Relaxed structures: ZrSe2 on MoS2

In the stack, the two sheets are strained by up to about 3% to share a cell.

The stack (Mo4S8Se6Zr3), relaxed in r2SCAN+rVV10:
21
Lattice="6.463 0 0 -3.2315 5.5971 0 0 0 23.5871" pbc="T T F"
S -0.001 1.866 7.017
S 3.232 1.866 7.017
S -1.616 4.666 7.016
S 1.616 4.663 7.017
Mo 3.234 0.001 8.554
Mo 6.462 0 8.554
Mo -1.617 2.8 8.555
Mo 1.615 2.795 8.555
S -0.007 1.866 10.096
S 3.233 1.866 10.098
S -1.614 4.671 10.087
S 1.617 4.657 10.092
Se 4.619 0.175 13.427
Se 1.39 2.037 13.424
Se -1.845 3.895 13.432
Zr 0.31 0.171 15.018
Zr 3.541 2.036 15.025
Zr 0.31 3.902 15.02
Se 2.465 0.169 16.617
Se -0.764 2.035 16.618
Se 2.464 3.902 16.617
